Relaxed structures: P6/mmm ZrB2(10-11) on P-3m1 La2O3(01-11)

6 cells of ZrB2(10-11) on 3 of La2O3(01-11), with [2-1-1-3] along [10-1-1]; the film is strained by +0.4% and −4.1% in the plane and +0.4% along its normal. The learned potential PET-MAD placed the film on the substrate, for up to three pairs of terminations. DFT then relaxed up to 6 Å on each side of the interface, with the rest of the substrate held and the rest of the film rigid, and the same atoms of each slab alone.

The interface (72 B, 42 La, 63 O and 36 Zr atoms), relaxed in r2SCAN+rVV10:
213
Lattice="5.8861 6.9629 0 -5.8861 6.9629 0 0 0 46.08" pbc="T T F"
O -1.964 5.966 6.641
O 1.96 5.966 6.641
O -0.002 12.929 6.641
La -3.929 4.836 7.226
La -0.005 4.836 7.226
La 3.919 4.836 7.226
O -1.957 2.831 7.651
O 1.967 2.831 7.651
O 0.005 9.794 7.651
La -0.002 1.047 7.785
La -1.964 8.01 7.785
La 1.96 8.01 7.785
O -3.924 6.905 8.431
O 0 6.905 8.431
O 3.924 6.905 8.431
O 0.001 4.345 9.499
O -1.961 11.308 9.499
O 1.963 11.308 9.499
La -1.963 3.181 10.122
La 1.962 3.182 10.122
La -0.001 10.145 10.122
O -0.001 1.306 10.331
O -1.963 8.269 10.331
O 1.961 8.269 10.331
La -3.924 6.434 10.712
La 0 6.434 10.712
La 3.925 6.434 10.712
O -1.96 5.313 11.355
O 1.964 5.313 11.355
O 0.002 12.276 11.355
O -1.962 2.653 12.449
O 1.962 2.653 12.449
O 0 9.616 12.449
La 0 1.525 13.116
La -1.962 8.488 13.116
La 1.962 8.488 13.116
O -3.924 6.634 13.377
O 0 6.634 13.377
O 3.924 6.635 13.377
La -1.962 4.781 13.639
La 1.962 4.781 13.639
La 0 11.744 13.639
O 0 3.653 14.306
O -1.962 10.616 14.306
O 1.962 10.616 14.306
O 0 0.994 15.415
O -1.962 7.957 15.415
O 1.962 7.957 15.415
La -3.924 6.83 16.082
La 0 6.83 16.082
La 3.924 6.83 16.082
O -1.962 4.976 16.344
O 1.962 4.976 16.344
O 0 11.939 16.344
La 0 3.122 16.605
La -1.962 10.085 16.605
La 1.962 10.085 16.605
O -3.924 8.957 17.272
O 0 8.957 17.272
O 3.924 8.957 17.272
O -3.924 6.298 18.381
O 0 6.298 18.381
O 3.924 6.298 18.381
La -1.962 5.171 19.049
La 1.962 5.171 19.049
La 0 12.134 19.049
O 0 3.317 19.31
O -1.962 10.28 19.31
O 1.962 10.28 19.31
La -3.924 8.426 19.571
La 0 8.426 19.571
La 3.924 8.426 19.571
O 0 0.336 20.238
O -1.962 7.299 20.238
O 1.962 7.299 20.238
O 1.934 4.537 21.33
O 0.03 11.516 21.328
O -1.954 4.586 21.352
La -1.943 10.411 22.012
La -0.031 3.468 22.085
La 1.976 10.423 22.12
O 0.02 8.59 22.29
La 1.929 6.753 22.525
O -3.978 8.628 22.501
O 3.894 8.633 22.471
La 0.022 13.69 22.519
La -1.919 6.752 22.581
O 3.937 5.555 23.066
O 0.004 5.548 23.225
O -3.898 5.573 23.176
O -1.998 9.931 24.418
O -0.069 3.078 24.561
O 2.024 10.029 24.61
O 2.078 6.944 24.921
O -5.785 7.044 24.911
La -4.004 8.885 25.026
O -1.9 6.836 25.078
La 3.841 8.716 25.194
La 3.884 5.211 25.322
La -0.026 8.951 25.436
La -0.015 5.25 25.518
La -3.994 5.328 25.502
O -0.109 11.173 26.165
O 1.987 4.223 26.587
O -1.752 3.685 26.969
B 1.639 3.424 27.844
B -1.351 4.601 28.084
B 4.514 6.844 28.092
B 1.565 8.04 28.088
B -4.261 5.691 28.233
B -1.364 9.147 28.178
Zr -0.452 11.455 28.298
Zr 2.412 5.675 28.382
Zr -0.503 2.187 28.451
Zr -0.541 6.866 28.513
Zr -3.446 7.997 28.493
Zr 2.442 10.304 28.479
B 0.281 4.502 28.745
B -5.579 6.802 28.702
B 3.245 7.948 28.676
B 0.314 9.136 28.727
B -2.636 5.675 28.763
B -2.586 10.267 28.777
B 0.69 0.887 30.217
B 3.647 4.381 30.194
B 0.685 5.528 30.203
B 3.636 9.003 30.202
B 0.68 10.184 30.223
B -2.253 6.685 30.251
Zr 1.528 3.183 30.565
Zr -1.419 4.326 30.589
Zr -4.375 5.501 30.628
Zr 4.46 6.661 30.582
Zr 1.514 7.828 30.589
Zr -1.426 8.984 30.623
B -0.596 1.98 30.935
B 2.351 5.472 30.916
B 2.339 10.114 30.944
B -0.597 11.283 30.938
B -0.594 6.634 30.959
B -3.541 7.787 30.95
B -0.217 3.014 32.406
B -3.165 4.174 32.417
B 2.721 6.496 32.401
B -0.216 7.655 32.42
B -3.169 8.822 32.412
B -0.228 12.298 32.418
Zr 0.609 5.302 32.755
Zr -2.333 6.468 32.778
Zr -5.282 7.634 32.767
Zr 3.549 8.792 32.762
Zr 0.606 9.953 32.771
Zr -2.341 11.111 32.759
B 1.433 2.958 33.135
B -1.51 4.119 33.135
B -4.453 5.279 33.135
B 4.376 6.439 33.135
B 1.433 7.6 33.135
B -1.51 8.761 33.135
B 1.805 3.968 34.584
B -1.138 5.128 34.584
B -4.082 6.289 34.584
B 4.748 7.449 34.584
B 1.805 8.61 34.584
B -1.138 9.77 34.584
Zr -0.314 2.771 34.942
Zr -3.257 3.932 34.942
Zr 2.629 6.253 34.942
Zr -0.314 7.413 34.942
Zr -3.257 8.574 34.942
Zr -0.314 12.055 34.942
B 0.514 5.062 35.299
B -2.429 6.223 35.299
B -5.373 7.383 35.299
B 3.457 8.544 35.299
B 0.514 9.704 35.299
B -2.429 10.865 35.299
B 0.885 1.438 36.77
B -2.058 2.598 36.77
B 3.828 4.919 36.77
B 0.885 6.08 36.77
B -2.058 7.24 36.77
B 0.885 10.722 36.77
Zr 1.713 3.73 37.086
Zr -1.23 4.89 37.086
Zr -4.173 6.051 37.086
Zr 4.656 7.211 37.086
Zr 1.713 8.372 37.086
Zr -1.23 9.532 37.086
B -0.402 2.54 37.475
B 2.541 6.022 37.475
B -0.402 7.182 37.475
B -3.345 8.343 37.475
B 2.541 10.664 37.475
B -0.402 11.824 37.475
B -0.021 3.589 39.013
B -2.964 4.75 39.013
B 2.922 7.071 39.013
B -0.021 8.231 39.013
B -2.964 9.392 39.013
B -0.021 12.873 39.013
Zr 0.807 1.225 39.271
Zr 3.75 4.706 39.271
Zr 0.807 5.867 39.271
Zr -2.136 7.027 39.271
Zr 3.75 9.348 39.271
Zr 0.807 10.509 39.271
B 1.653 3.567 39.517
B -1.29 4.728 39.517
B -4.233 5.888 39.517
B 4.596 7.049 39.517
B 1.653 8.209 39.517
B -1.29 9.37 39.517

The strained slab of P6/mmm ZrB2(10-11) alone (72 B and 36 Zr atoms), relaxed in r2SCAN+rVV10:
108
Lattice="5.8861 6.9629 0 -5.8861 6.9629 0 0 0 25.6" pbc="T T F"
B 1.564 3.299 7.146
B -1.379 4.459 7.146
B -4.322 5.619 7.146
B 4.507 6.78 7.146
B 1.564 7.941 7.146
B -1.379 9.101 7.146
Zr -0.533 2.181 7.325
Zr 2.41 5.662 7.325
Zr -0.533 6.823 7.325
Zr -3.476 7.983 7.325
Zr 2.41 10.304 7.325
Zr -0.533 11.465 7.325
B 0.284 4.441 7.683
B -2.659 5.601 7.683
B -5.602 6.762 7.683
B 3.227 7.922 7.683
B 0.284 9.083 7.683
B -2.659 10.243 7.683
B 0.675 0.866 9.149
B 3.618 4.348 9.149
B 0.675 5.508 9.149
B -2.268 6.669 9.149
B 3.618 8.99 9.149
B 0.675 10.15 9.149
Zr 1.504 3.155 9.563
Zr -1.439 4.315 9.563
Zr -4.382 5.476 9.563
Zr 4.447 6.636 9.563
Zr 1.504 7.797 9.563
Zr -1.439 8.957 9.563
B -0.614 1.969 9.87
B 2.329 5.451 9.87
B -0.614 6.611 9.87
B -3.557 7.772 9.87
B 2.329 10.093 9.87
B -0.614 11.254 9.87
B -0.238 2.992 11.356
B -3.181 4.152 11.356
B 2.705 6.473 11.357
B -0.238 7.634 11.356
B -3.181 8.794 11.357
B -0.238 12.276 11.357
Zr 0.592 5.29 11.713
Zr -2.351 6.45 11.713
Zr -5.295 7.611 11.713
Zr 3.535 8.771 11.713
Zr 0.592 9.932 11.713
Zr -2.351 11.092 11.713
B 1.415 2.936 12.079
B -1.528 4.097 12.079
B 4.358 6.418 12.079
B 1.415 7.578 12.079
B -1.528 8.739 12.079
B 1.415 12.22 12.079
B 1.786 3.946 13.529
B -1.157 5.107 13.529
B -4.1 6.267 13.529
B 4.729 7.428 13.529
B 1.786 8.588 13.529
B -1.157 9.749 13.529
Zr -0.332 2.75 13.886
Zr -3.275 3.91 13.886
Zr 2.611 6.231 13.886
Zr -0.332 7.392 13.886
Zr -3.275 8.552 13.886
Zr -0.332 12.034 13.886
B 0.496 5.041 14.244
B -2.448 6.201 14.244
B -5.391 7.362 14.244
B 3.439 8.522 14.244
B 0.495 9.683 14.244
B -2.448 10.843 14.244
B 0.867 1.416 15.714
B -2.076 2.577 15.714
B 3.81 4.898 15.714
B 0.867 6.058 15.714
B -2.076 7.219 15.714
B 0.867 10.7 15.714
Zr 1.695 3.708 16.03
Zr -1.248 4.869 16.03
Zr -4.191 6.029 16.03
Zr 4.638 7.189 16.03
Zr 1.695 8.35 16.03
Zr -1.248 9.51 16.03
B -0.42 2.519 16.419
B 2.523 6 16.419
B -0.42 7.161 16.419
B -3.363 8.321 16.419
B 2.523 10.642 16.419
B -0.42 11.803 16.419
B -0.039 3.567 17.958
B -2.982 4.728 17.958
B 2.904 7.049 17.958
B -0.039 8.209 17.958
B -2.982 9.37 17.958
B -0.039 12.851 17.958
Zr 0.789 1.203 18.216
Zr 3.732 4.684 18.216
Zr 0.789 5.845 18.216
Zr -2.154 7.005 18.216
Zr 3.732 9.326 18.216
Zr 0.789 10.487 18.216
B 1.635 3.545 18.462
B -1.308 4.706 18.462
B -4.251 5.866 18.462
B 4.578 7.027 18.462
B 1.635 8.187 18.462
B -1.308 9.348 18.462
